Relaxed surfaces of Tl2Sn2S3 (I213)

Miller indices refer to the conventional cell with roughly a = 9.2 Å. A slab's termination, or an adsorbate's site, needn't be the most stable one. Unless it was free, the lattice is the bulk crystal's, which may come from another functional.

A (211) slab (18 S, 12 Sn and 12 Tl atoms), relaxed in r2SCAN+rVV10 with the first 18 atoms held:
42
Lattice="8.2504 0 0 0 13.4728 0 0 0 26.5453" pbc="T T F"
Tl 8.045 0.503 11.039
S 0.339 3.784 11.089
Sn 4.041 6.531 11.21
Sn 4.041 0 11.567
S 2.411 8.42 11.822
Tl 8.045 6.736 11.911
Tl 5.295 9.601 12.983
Sn 1.291 10.31 13.155
Sn 1.627 3.368 13.274
Tl 6.117 3.368 13.274
S 5.161 6.321 13.514
S 0.339 1.268 14.006
S 7.911 8.836 14.486
S 0.339 5.052 14.726
Tl 2.545 7.24 14.928
S 3.09 10.52 14.979
Sn 6.791 13.267 15.1
Sn 6.791 6.736 15.456
Sn 1.059 12.819 7.48
S 7.709 10.928 7.905
Tl 5.382 13.054 7.908
S 7.765 1.412 8.004
Tl 2.356 2.728 8.964
Sn 6.74 3.405 9.194
Tl 3.309 9.855 9.29
S 2.288 13.229 9.745
S 5.676 8.028 9.913
Sn 7.379 10.026 10.235
S 4.972 2.181 10.533
S 5.367 11.642 10.502
Tl 2.658 13.366 15.584
S 5.217 1.736 15.837
Sn 3.531 3.571 16.181
Tl 7.889 3.003 16.947
Sn 4.612 10.002 17.104
Tl 1.022 9.921 17.304
S 7.871 13.178 17.373
S 3.283 8.119 17.752
S 2.4 2.464 18.037
S 3.344 12.127 18.333
Tl 5.264 0.811 18.747
Sn 1.492 0.186 19.085

A (100) slab (18 S, 12 Sn and 12 Tl atoms), relaxed in r2SCAN+rVV10 with the first 22 atoms held:
42
Lattice="9.5267 0 0 0 9.5267 0 0 0 29.8658" pbc="T T F"
S 0 7.145 11.963
Sn 2.527 7 12.406
Sn 7 7.29 12.406
S 2.97 0 12.551
S 6.557 4.763 12.551
Sn 7 2.236 12.697
Sn 2.527 2.527 12.697
S 0 2.382 13.139
Tl 9.171 5.119 14.577
Tl 0.356 9.171 14.577
S 2.382 6.557 14.933
S 7.145 7.733 14.933
Tl 5.119 5.119 15.289
Tl 4.407 9.171 15.289
S 4.763 2.382 16.727
Sn 7.29 2.236 17.169
Sn 2.236 2.527 17.169
S 1.794 0 17.315
S 7.733 4.763 17.315
Sn 2.236 7 17.46
Sn 7.29 7.29 17.46
S 4.763 7.145 17.902
S 4.886 2.133 7.345
Sn 2.376 1.751 7.71
Sn 6.545 0.647 8.395
S 2.241 8.931 8.511
Tl 5.072 4.432 9.489
Tl 4.271 9.456 10.112
S 7.126 2.392 10.151
S 2.683 2.816 10.221
Tl 0.262 0.278 10.482
Tl 9.408 4.337 10.512
Tl 4.502 0.278 19.384
Tl 4.882 4.337 19.354
S 2.08 2.816 19.645
S 7.164 2.392 19.714
Tl 0.492 9.456 19.753
Tl 9.218 4.432 20.377
S 2.523 8.931 21.355
Sn 7.746 0.647 21.47
Sn 2.387 1.751 22.156
S 9.404 2.133 22.521

A (211) slab (18 S, 12 Sn and 12 Tl atoms), relaxed in r2SCAN+rVV10 with the first 14 atoms held:
42
Lattice="8.2504 0 0 0 13.4728 0 0 0 24.9952" pbc="T T F"
Tl 5.295 9.601 11.089
Sn 1.291 10.31 11.261
Sn 1.627 3.368 11.38
Tl 6.117 3.368 11.38
S 5.161 6.321 11.62
S 0.339 1.268 12.112
S 7.911 8.836 12.592
S 0.339 5.052 12.832
Tl 2.545 7.24 13.034
S 3.09 10.52 13.085
Sn 6.791 13.267 13.206
Sn 6.791 6.736 13.562
S 5.161 1.684 13.817
Tl 2.545 0 13.906
Tl 2.452 2.028 6.923
Tl 2.602 10.249 7.275
S 5.255 11.437 7.614
S 5.264 1.693 7.921
S 5.881 7.737 8.031
S 2.236 13.007 8.297
Sn 6.351 3.839 8.364
Sn 6.959 9.921 8.49
S 0.466 3.252 9.035
Sn 4.04 6.506 9.288
Sn 4.481 13.136 9.402
Tl 7.966 0.116 9.484
S 2.629 8.635 9.85
Tl 8.149 6.71 10.105
Tl 8.121 2.902 15.124
Sn 4.749 10.318 15.113
Sn 4.033 3.665 15.267
Tl 0.881 9.954 15.357
S 7.94 12.983 15.443
S 4.229 7.874 15.742
S 0.487 6.896 15.879
S 2.574 2.02 16.629
S 3.314 11.717 16.646
S 5.88 3.866 16.828
Sn 2.608 6.209 16.774
Tl 5.356 0.752 17.033
Sn 1.452 13.348 17.354
Tl 6.357 6.563 17.643

A (301) slab (24 S, 16 Sn and 16 Tl atoms), relaxed in r2SCAN+rVV10 with the first 17 atoms held:
56
Lattice="9.5267 0 0 4.7633 15.063 0 0 0 27.0561" pbc="T T F"
Tl 9.171 13.106 11.494
S 2.97 8.285 12.022
Tl 9.171 3.463 12.55
Sn 7 10.36 12.867
Sn 12.054 10.636 12.959
Tl 5.119 3.238 13.225
S 2.382 4.714 13.342
S 9.527 10.358 13.333
S 6.557 12.804 13.528
S 4.763 0.186 13.724
S 7.145 5.83 13.714
Tl 9.883 7.306 13.831
Sn 12.054 14.971 14.097
Sn 2.236 0.184 14.189
Tl 4.407 7.081 14.506
S 7.733 2.259 15.034
Tl 9.171 12.501 15.562
Tl 0.359 0.395 7.312
S 4.685 12.498 7.702
Sn 7.177 12.3 8.152
Sn 11.74 12.857 8.296
S 7.064 0.319 8.424
Tl 8.834 4.52 8.394
S 7.699 14.604 9.216
Tl 4.345 9.742 9.409
S 10.001 2.184 9.79
S 6.622 3.784 10.15
Tl 9.881 9.41 10.318
S 6.923 10.917 10.307
Sn 7.572 1.388 10.614
Sn 2.686 1.516 10.703
S 9.429 6.345 10.681
S 12.151 11.869 10.726
Sn 2.443 5.924 11.091
Tl 5.039 13.618 11.07
Sn 6.868 6.122 11.196
Sn 2.151 4.43 15.938
Sn 7.186 4.585 16.015
Tl 4.556 11.862 16.124
S 4.678 4.243 16.192
Sn 6.813 9.767 16.229
S 12.045 13.662 16.245
S 11.287 6.841 16.57
S 7.062 14.767 16.638
Tl 5.096 1.173 17.009
Sn 12.309 9.212 17.188
S 5.255 8.285 17.442
Tl 8.911 0.867 17.815
S 7.908 11.02 18.051
Sn 7.052 13.284 18.823
S 4.626 12.569 18.867
Sn 11.499 13.119 18.933
Tl 3.299 6.319 19.116
S 6.603 0.372 19.492
S 11.97 8.978 19.557
Tl 5.188 9.861 20.101

A (110) slab (24 S, 16 Sn and 16 Tl atoms), relaxed in r2SCAN+rVV10 with the first 22 atoms held:
56
Lattice="8.2504 0 0 -2.7501 15.557 0 0 0 27.8728" pbc="T T F"
Tl -0.206 6.125 11.749
Tl 2.545 13.903 11.749
Tl 3.367 1.945 12.252
Sn 7.127 1.945 12.252
Sn 1.627 9.723 12.252
Tl 6.117 9.723 12.252
Sn 4.041 5.953 12.458
Sn -1.459 13.731 12.458
S 5.84 4.129 12.668
S 0.339 11.908 12.668
S 5.84 0.492 13.936
S 0.339 8.271 13.936
S 2.411 1.705 15.205
S 5.161 9.483 15.205
Sn 1.291 4.008 15.415
Sn 4.041 11.787 15.415
Tl 5.295 3.308 15.62
Sn 6.791 7.541 15.62
Tl -0.206 11.086 15.62
Sn 1.291 15.319 15.62
Tl 8.045 0.291 16.124
Tl 2.545 8.069 16.124
S 2.591 2.51 8.083
S -0.144 5.414 8.401
Sn 3.728 0.323 8.632
Tl 2.527 6.887 8.699
Sn -1.329 7.625 8.676
S 2.383 12.634 8.822
Tl 4.87 14.641 8.801
Tl 5.126 4.037 9.354
Tl -0.317 11.824 9.386
Sn 0.788 3.285 9.626
Sn 3.646 10.806 9.697
S 0.565 8.852 10.101
S 5.811 1.071 10.19
S -0.695 15.077 10.454
S 5.222 7.226 10.558
S 2.482 4.831 10.884
S 5.079 12.5 11.031
S 3.027 5.099 16.827
S 2.359 11.218 17.218
S -0.253 3.083 17.298
S 5.611 12.568 17.374
S 5.427 0.36 17.687
S -0.34 8.444 17.677
Sn -1.084 14.421 18.093
Tl 5.236 9.748 18.525
Tl 2.67 2.321 18.581
Sn 4.438 5.837 18.973
Sn 1.248 9.835 19.145
Sn 6.82 1.911 19.246
Tl 3.377 13.429 19.229
Tl 0.857 5.689 19.283
S 2.882 7.976 19.428
S -2.545 15.542 19.731
S 3.256 4.373 20.462
